Relaxed structures from a DFT study of AlCl3 adsorbed on W(110), with half a layer of O in threefold hollows (2×1)

They can include metastable forms and reference structures, such as a clean host or a free molecule. Learned potentials proposed many of the starting structures, and made any amorphous part.

A slab (AlCl3O8W64), relaxed in r2SCAN+rVV10 with the first 32 atoms held:
76
Lattice="10.9511 0 0 -3.6504 10.3248 0 0 0 29" pbc="T T F"
W 0.913 1.291 5
W 3.65 1.291 5
W 6.388 1.291 5
W 9.126 1.291 5
W 0 3.872 5
W 2.738 3.872 5
W 5.476 3.872 5
W 8.213 3.872 5
W -0.913 6.453 5
W 1.825 6.453 5
W 4.563 6.453 5
W 7.301 6.453 5
W -1.825 9.034 5
W 0.913 9.034 5
W 3.65 9.034 5
W 6.388 9.034 5
W 0 0 7.235
W 2.738 0 7.235
W 5.476 0 7.235
W 8.213 0 7.235
W -0.913 2.581 7.235
W 1.825 2.581 7.235
W 4.563 2.581 7.235
W 7.301 2.581 7.235
W -1.825 5.162 7.235
W 0.913 5.162 7.235
W 3.65 5.162 7.235
W 6.388 5.162 7.235
W -2.738 7.744 7.235
W 0 7.744 7.235
W 2.738 7.744 7.235
W 5.476 7.744 7.235
W 3.631 1.303 9.45
W 0.902 1.299 9.495
W 6.38 1.302 9.494
W 9.108 1.306 9.457
W -0.008 3.882 9.496
W 2.722 3.884 9.455
W 5.467 3.881 9.498
W 8.195 3.883 9.464
W -0.922 6.457 9.503
W 1.805 6.468 9.472
W 4.544 6.472 9.508
W 7.283 6.463 9.454
W -1.826 9.038 9.498
W 0.901 9.04 9.471
W 3.644 9.043 9.508
W 6.373 9.044 9.46
W 5.38 0.113 11.633
W 9.001 5.251 11.649
W 10.854 0.086 11.655
W 1.843 2.559 11.707
W 7.315 2.554 11.72
W 4.466 2.663 11.663
W 9.937 2.656 11.656
W 0.923 5.126 11.699
W 6.406 5.134 11.717
W 3.541 5.247 11.666
W 5.501 7.719 11.713
W 2.655 7.794 11.727
W 8.125 7.822 11.662
W -0.903 10.312 11.705
W 4.583 10.295 11.71
W 0.027 7.763 11.751
O 1.34 0.917 12.843
O 6.818 0.903 12.847
O 0.416 3.473 12.833
O 5.888 3.488 12.856
O 4.992 6.064 12.852
O -1.422 8.68 12.856
O 4.127 8.667 12.873
O -0.457 5.998 13.011
Cl 1.339 8.068 14.108
Al -0.028 6.331 14.728
Cl 1.247 4.915 15.579
Cl -1.699 7.015 15.764

A slab (AlCl3O8W64), relaxed in r2SCAN+rVV10 with the first 32 atoms held:
76
Lattice="10.9511 0 0 -3.6504 10.3248 0 0 0 29" pbc="T T F"
W 0.913 1.291 5
W 3.65 1.291 5
W 6.388 1.291 5
W 9.126 1.291 5
W 0 3.872 5
W 2.738 3.872 5
W 5.476 3.872 5
W 8.213 3.872 5
W -0.913 6.453 5
W 1.825 6.453 5
W 4.563 6.453 5
W 7.301 6.453 5
W -1.825 9.034 5
W 0.913 9.034 5
W 3.65 9.034 5
W 6.388 9.034 5
W 0 0 7.235
W 2.738 0 7.235
W 5.476 0 7.235
W 8.213 0 7.235
W -0.913 2.581 7.235
W 1.825 2.581 7.235
W 4.563 2.581 7.235
W 7.301 2.581 7.235
W -1.825 5.162 7.235
W 0.913 5.162 7.235
W 3.65 5.162 7.235
W 6.388 5.162 7.235
W -2.738 7.744 7.235
W 0 7.744 7.235
W 2.738 7.744 7.235
W 5.476 7.744 7.235
W 9.112 1.312 9.439
W 7.283 6.461 9.447
W 6.374 9.041 9.442
W 0.911 1.299 9.486
W 3.637 1.306 9.47
W 6.373 1.309 9.512
W -0.01 3.883 9.499
W 2.727 3.883 9.468
W 5.464 3.889 9.502
W 8.193 3.885 9.465
W -0.92 6.457 9.497
W 1.816 6.469 9.482
W 4.546 6.472 9.513
W -1.834 9.032 9.477
W 0.898 9.042 9.47
W 3.63 9.046 9.51
W 8.262 0.002 11.644
W 10.859 0.099 11.635
W 8.101 7.836 11.64
W 5.401 0.065 11.651
W 7.298 2.548 11.711
W 1.802 2.58 11.694
W 4.447 2.674 11.712
W 9.925 2.663 11.667
W 0.925 5.139 11.719
W 6.397 5.122 11.712
W 3.547 5.223 11.68
W 9.02 5.24 11.667
W -0.022 7.709 11.699
W 5.514 7.71 11.701
W -0.925 10.305 11.71
W 2.594 7.811 11.755
O 1.296 0.924 12.836
O 0.398 3.493 12.853
O 5.96 3.51 12.885
O -0.5 6.061 12.854
O 4.995 6.068 12.853
O -1.405 8.62 12.858
O 4.293 8.708 12.999
O 6.946 0.723 13.066
Cl 4.17 0.945 13.685
Al 3.425 9.665 14.241
Cl 1.86 8.117 14.398
Cl 4.285 10.207 16.043

A slab (AlCl3O8W64), relaxed in r2SCAN+rVV10 with the first 32 atoms held:
76
Lattice="10.9511 0 0 -3.6504 10.3248 0 0 0 29" pbc="T T F"
W 0.913 1.291 5
W 3.65 1.291 5
W 6.388 1.291 5
W 9.126 1.291 5
W 0 3.872 5
W 2.738 3.872 5
W 5.476 3.872 5
W 8.213 3.872 5
W -0.913 6.453 5
W 1.825 6.453 5
W 4.563 6.453 5
W 7.301 6.453 5
W -1.825 9.034 5
W 0.913 9.034 5
W 3.65 9.034 5
W 6.388 9.034 5
W 0 0 7.235
W 2.738 0 7.235
W 5.476 0 7.235
W 8.213 0 7.235
W -0.913 2.581 7.235
W 1.825 2.581 7.235
W 4.563 2.581 7.235
W 7.301 2.581 7.235
W -1.825 5.162 7.235
W 0.913 5.162 7.235
W 3.65 5.162 7.235
W 6.388 5.162 7.235
W -2.738 7.744 7.235
W 0 7.744 7.235
W 2.738 7.744 7.235
W 5.476 7.744 7.235
W 2.723 3.894 9.447
W 0.905 1.304 9.5
W 3.637 1.305 9.452
W 6.383 1.298 9.499
W 9.122 1.295 9.474
W -0.009 3.884 9.497
W 5.47 3.88 9.497
W 8.199 3.88 9.462
W -0.926 6.466 9.505
W 1.802 6.47 9.46
W 4.554 6.462 9.495
W 7.282 6.457 9.454
W 0.891 9.045 9.46
W 3.641 9.043 9.497
W -1.84 9.052 9.509
W 6.372 9.054 9.468
W 8.083 7.797 11.615
W 5.365 0.082 11.668
W 1.85 2.567 11.688
W 7.326 2.552 11.719
W 4.474 2.663 11.651
W 9.948 2.656 11.661
W 0.925 5.146 11.711
W 6.405 5.124 11.717
W 3.547 5.243 11.653
W 9.031 5.234 11.675
W 0.008 7.723 11.729
W 5.479 7.7 11.702
W 2.619 7.826 11.665
W -0.899 10.316 11.691
W 4.557 10.287 11.71
W 10.829 0.037 11.771
O 0.436 3.495 12.837
O 5.895 3.483 12.849
O 4.977 6.057 12.843
O 4.068 8.635 12.847
O 6.809 0.9 12.853
O 1.447 0.991 12.853
O -0.49 6.066 12.856
O -1.405 8.625 12.99
Cl 6.961 9.682 14.329
Al -1.942 8.839 14.71
Cl -2.282 6.949 15.549
Cl -0.608 10.173 15.612

A slab (AlCl3O8W64), relaxed in r2SCAN+rVV10 with the first 32 atoms held:
76
Lattice="10.9511 0 0 -3.6504 10.3248 0 0 0 29" pbc="T T F"
W 0.913 1.291 5
W 3.65 1.291 5
W 6.388 1.291 5
W 9.126 1.291 5
W 0 3.872 5
W 2.738 3.872 5
W 5.476 3.872 5
W 8.213 3.872 5
W -0.913 6.453 5
W 1.825 6.453 5
W 4.563 6.453 5
W 7.301 6.453 5
W -1.825 9.034 5
W 0.913 9.034 5
W 3.65 9.034 5
W 6.388 9.034 5
W 0 0 7.235
W 2.738 0 7.235
W 5.476 0 7.235
W 8.213 0 7.235
W -0.913 2.581 7.235
W 1.825 2.581 7.235
W 4.563 2.581 7.235
W 7.301 2.581 7.235
W -1.825 5.162 7.235
W 0.913 5.162 7.235
W 3.65 5.162 7.235
W 6.388 5.162 7.235
W -2.738 7.744 7.235
W 0 7.744 7.235
W 2.738 7.744 7.235
W 5.476 7.744 7.235
W 9.108 1.299 9.447
W 8.199 3.879 9.442
W 7.287 6.474 9.438
W 0.905 1.294 9.497
W 3.641 1.307 9.482
W 6.371 1.309 9.513
W -0.009 3.869 9.477
W 2.724 3.88 9.471
W 5.455 3.884 9.51
W -0.914 6.461 9.486
W 1.811 6.468 9.469
W 4.548 6.471 9.512
W -1.835 9.046 9.499
W 0.902 9.046 9.468
W 6.368 9.047 9.465
W 3.639 9.051 9.502
W 9.926 2.674 11.64
W 6.437 5.165 11.643
W 9.034 5.261 11.635
W 5.373 0.06 11.68
W 10.845 0.078 11.668
W 1.803 2.547 11.7
W 7.338 2.548 11.701
W 0.9 5.143 11.71
W 3.575 5.227 11.651
W -0.023 7.743 11.694
W 5.472 7.71 11.711
W 2.622 7.836 11.711
W 8.099 7.826 11.667
W -0.9 10.301 11.719
W 4.572 10.285 11.713
W 4.418 2.649 11.754
O -0.529 6.087 12.836
O 1.325 0.898 12.854
O 6.82 0.907 12.853
O 0.42 3.458 12.858
O -1.428 8.655 12.853
O 4.135 8.672 12.886
O 6.117 3.547 12.999
O 5.121 5.884 13.067
Cl 2.343 6.106 13.686
Al 5.253 4.504 14.244
Cl 3.683 2.96 14.395
Cl 6.11 5.043 16.048

A slab (AlCl3O8W64), relaxed in rev-vdW-DF2 with the first 32 atoms held:
76
Lattice="10.9873 0 0 -3.6624 10.3589 0 0 0 29.0957" pbc="T T F"
W 0.916 1.295 5.017
W 3.662 1.295 5.017
W 6.409 1.295 5.017
W 9.156 1.295 5.017
W 0 3.885 5.017
W 2.747 3.885 5.017
W 5.494 3.885 5.017
W 8.24 3.885 5.017
W -0.916 6.474 5.017
W 1.831 6.474 5.017
W 4.578 6.474 5.017
W 7.325 6.474 5.017
W -1.831 9.064 5.017
W 0.916 9.064 5.017
W 3.662 9.064 5.017
W 6.409 9.064 5.017
W 0 0 7.259
W 2.747 0 7.259
W 5.494 0 7.259
W 8.24 0 7.259
W -0.916 2.59 7.259
W 1.831 2.59 7.259
W 4.578 2.59 7.259
W 7.325 2.59 7.259
W -1.831 5.179 7.259
W 0.916 5.179 7.259
W 3.662 5.179 7.259
W 6.409 5.179 7.259
W -2.747 7.77 7.259
W 0 7.77 7.259
W 2.747 7.77 7.259
W 5.494 7.77 7.259
W 0.905 1.304 9.524
W 3.643 1.309 9.479
W 6.401 1.307 9.523
W 9.137 1.311 9.485
W -0.009 3.895 9.525
W 2.73 3.899 9.485
W 5.483 3.895 9.528
W 8.222 3.897 9.492
W -0.924 6.479 9.533
W 1.81 6.491 9.499
W 4.558 6.493 9.537
W 7.306 6.486 9.482
W -1.833 9.068 9.527
W 0.903 9.072 9.5
W 3.655 9.073 9.536
W 6.393 9.075 9.488
W 5.395 0.121 11.672
W 10.885 0.092 11.692
W 1.843 2.571 11.74
W 4.476 2.68 11.702
W 9.966 2.67 11.694
W 0.92 5.148 11.733
W 6.423 5.155 11.748
W 3.55 5.27 11.704
W 9.027 5.274 11.689
W 5.514 7.748 11.744
W 8.146 7.851 11.698
W -0.91 10.349 11.738
W 4.592 10.333 11.742
W 7.334 2.567 11.751
W 0.018 7.788 11.783
W 2.661 7.826 11.758
O 1.347 0.923 12.889
O 6.843 0.91 12.893
O 0.419 3.489 12.879
O 5.911 3.503 12.901
O 5.011 6.087 12.898
O -1.428 8.71 12.9
O 4.144 8.699 12.914
O -0.46 6.02 13.057
Cl 1.342 8.099 14.144
Al -0.021 6.348 14.795
Cl 1.266 4.923 15.639
Cl -1.692 7.037 15.85

A slab (AlCl3O8W64), relaxed in vdW-DF2 with the first 32 atoms held:
76
Lattice="11.2424 0 0 -3.7475 10.5994 0 0 0 29.7714" pbc="T T F"
W 0.937 1.325 5.133
W 3.747 1.325 5.133
W 6.558 1.325 5.133
W 9.369 1.325 5.133
W 0 3.975 5.133
W 2.811 3.975 5.133
W 5.622 3.975 5.133
W 8.431 3.975 5.133
W -0.937 6.625 5.133
W 1.873 6.625 5.133
W 4.684 6.625 5.133
W 7.495 6.625 5.133
W -1.874 9.274 5.133
W 0.937 9.274 5.133
W 3.747 9.274 5.133
W 6.558 9.274 5.133
W 0 0 7.428
W 2.811 0 7.428
W 5.622 0 7.428
W 8.431 0 7.428
W -0.937 2.65 7.428
W 1.873 2.65 7.428
W 4.684 2.65 7.428
W 7.495 2.65 7.428
W -1.874 5.299 7.428
W 0.937 5.299 7.428
W 3.747 5.299 7.428
W 6.558 5.299 7.428
W -2.811 7.95 7.428
W 0 7.95 7.428
W 2.811 7.95 7.428
W 5.622 7.95 7.428
W 0.929 1.334 9.748
W 3.729 1.339 9.703
W 9.349 1.338 9.709
W 2.792 3.989 9.707
W 8.412 3.987 9.712
W 1.851 6.639 9.716
W 7.474 6.636 9.706
W 0.918 9.284 9.717
W 6.542 9.285 9.713
W 6.551 1.336 9.75
W -0.007 3.987 9.754
W 5.613 3.984 9.752
W -0.941 6.635 9.768
W 4.673 6.637 9.755
W -1.878 9.28 9.753
W 3.74 9.284 9.757
W 5.511 0.105 11.96
W 11.127 0.096 11.968
W 1.905 2.624 12.017
W 7.524 2.614 12.03
W 4.571 2.739 11.973
W 10.191 2.729 11.971
W 0.963 5.269 12.022
W 6.587 5.263 12.026
W 3.624 5.391 11.973
W 9.222 5.383 11.96
W 5.66 7.915 12.027
W 2.716 8.038 11.986
W 8.32 8.021 11.978
W -0.905 10.58 12.016
W 4.722 10.567 12.027
W 0.055 7.957 12.061
O 1.385 0.933 13.163
O 7 0.921 13.172
O 0.439 3.564 13.155
O 6.053 3.571 13.175
O 5.124 6.218 13.172
O -1.453 8.909 13.154
O 4.202 8.88 13.178
O -0.489 6.156 13.328
Cl 1.03 8.16 15.007
Al -0.407 6.467 15.166
Cl -2.415 6.972 15.711
Cl 0.476 4.841 16.197

A slab (AlCl3O8W64), relaxed in rev-vdW-DF2 with the first 32 atoms held:
76
Lattice="10.9873 0 0 -3.6624 10.3589 0 0 0 29.0957" pbc="T T F"
W 0.916 1.295 5.017
W 3.662 1.295 5.017
W 6.409 1.295 5.017
W 9.156 1.295 5.017
W 0 3.885 5.017
W 2.747 3.885 5.017
W 5.494 3.885 5.017
W 8.24 3.885 5.017
W -0.916 6.474 5.017
W 1.831 6.474 5.017
W 4.578 6.474 5.017
W 7.325 6.474 5.017
W -1.831 9.064 5.017
W 0.916 9.064 5.017
W 3.662 9.064 5.017
W 6.409 9.064 5.017
W 0 0 7.259
W 2.747 0 7.259
W 5.494 0 7.259
W 8.24 0 7.259
W -0.916 2.59 7.259
W 1.831 2.59 7.259
W 4.578 2.59 7.259
W 7.325 2.59 7.259
W -1.831 5.179 7.259
W 0.916 5.179 7.259
W 3.662 5.179 7.259
W 6.409 5.179 7.259
W -2.747 7.77 7.259
W 0 7.77 7.259
W 2.747 7.77 7.259
W 5.494 7.77 7.259
W 0.903 1.311 9.535
W 3.643 1.307 9.492
W 6.401 1.307 9.531
W 9.137 1.311 9.491
W -0.009 3.891 9.524
W 2.732 3.897 9.49
W 5.486 3.89 9.527
W 8.221 3.901 9.479
W -0.929 6.479 9.508
W 1.812 6.493 9.488
W 4.562 6.487 9.531
W 7.308 6.486 9.473
W -1.834 9.071 9.526
W 0.902 9.077 9.519
W 3.648 9.076 9.545
W 6.394 9.077 9.484
W 2.705 0.007 11.74
W 5.351 0.106 11.741
W 10.87 0.097 11.699
W 7.334 2.554 11.739
W 4.463 2.651 11.706
W 9.945 2.691 11.689
W 6.429 5.144 11.733
W 0.927 5.188 11.681
W 3.558 5.287 11.713
W 9.044 5.288 11.657
W 5.53 7.745 11.729
W 2.686 7.796 11.745
W 8.152 7.865 11.689
W 4.585 10.327 11.741
W 1.841 2.597 11.773
W -0.022 7.756 11.799
O 1.319 0.94 12.906
O 6.874 0.933 12.906
O 5.91 3.492 12.884
O 5.035 6.078 12.895
O -1.445 8.716 12.913
O 4.187 8.677 12.902
O 0.431 3.528 13.042
O -0.434 5.967 13.083
Cl 1.445 8.654 13.712
Al -0.108 4.691 14.38
Cl 9.058 4.042 15.222
Cl 1.532 5.224 15.577

A slab (AlCl3O8W64), relaxed in vdW-DF2 with the first 32 atoms held:
76
Lattice="11.2424 0 0 -3.7475 10.5994 0 0 0 29.7714" pbc="T T F"
W 0.937 1.325 5.133
W 3.747 1.325 5.133
W 6.558 1.325 5.133
W 9.369 1.325 5.133
W 0 3.975 5.133
W 2.811 3.975 5.133
W 5.622 3.975 5.133
W 8.431 3.975 5.133
W -0.937 6.625 5.133
W 1.873 6.625 5.133
W 4.684 6.625 5.133
W 7.495 6.625 5.133
W -1.874 9.274 5.133
W 0.937 9.274 5.133
W 3.747 9.274 5.133
W 6.558 9.274 5.133
W 0 0 7.428
W 2.811 0 7.428
W 5.622 0 7.428
W 8.431 0 7.428
W -0.937 2.65 7.428
W 1.873 2.65 7.428
W 4.684 2.65 7.428
W 7.495 2.65 7.428
W -1.874 5.299 7.428
W 0.937 5.299 7.428
W 3.747 5.299 7.428
W 6.558 5.299 7.428
W -2.811 7.95 7.428
W 0 7.95 7.428
W 2.811 7.95 7.428
W 5.622 7.95 7.428
W 3.725 1.336 9.71
W 9.35 1.341 9.711
W -0.006 3.98 9.748
W 2.797 3.987 9.712
W 5.616 3.98 9.75
W 8.413 3.989 9.701
W -0.95 6.63 9.735
W 1.854 6.645 9.71
W 7.477 6.636 9.692
W 0.924 9.284 9.746
W 6.545 9.287 9.708
W 0.927 1.341 9.76
W 6.55 1.335 9.758
W 4.669 6.642 9.756
W -1.873 9.28 9.753
W 3.738 9.284 9.771
W 0.957 5.299 11.95
W 9.245 5.411 11.926
W 5.472 0.13 11.999
W 11.118 0.099 11.972
W 7.53 2.608 12.019
W 4.561 2.707 11.98
W 10.168 2.742 11.96
W 6.595 5.253 12.008
W 3.627 5.423 11.981
W 5.681 7.918 12.007
W 2.737 7.965 12.035
W 8.341 8.037 11.964
W -0.953 10.594 12.019
W 4.717 10.557 12.018
W 1.904 2.649 12.055
W 0.003 7.925 12.085
O 7.033 0.938 13.177
O 1.363 0.951 13.184
O 6.046 3.56 13.16
O 5.16 6.207 13.171
O -1.473 8.905 13.191
O 4.29 8.876 13.179
O 0.432 3.604 13.339
O -0.446 6.041 13.397
Cl 1.489 8.72 14.128
Al -0.086 4.768 14.709
Cl 9.361 4.104 15.631
Cl 1.591 5.278 15.897
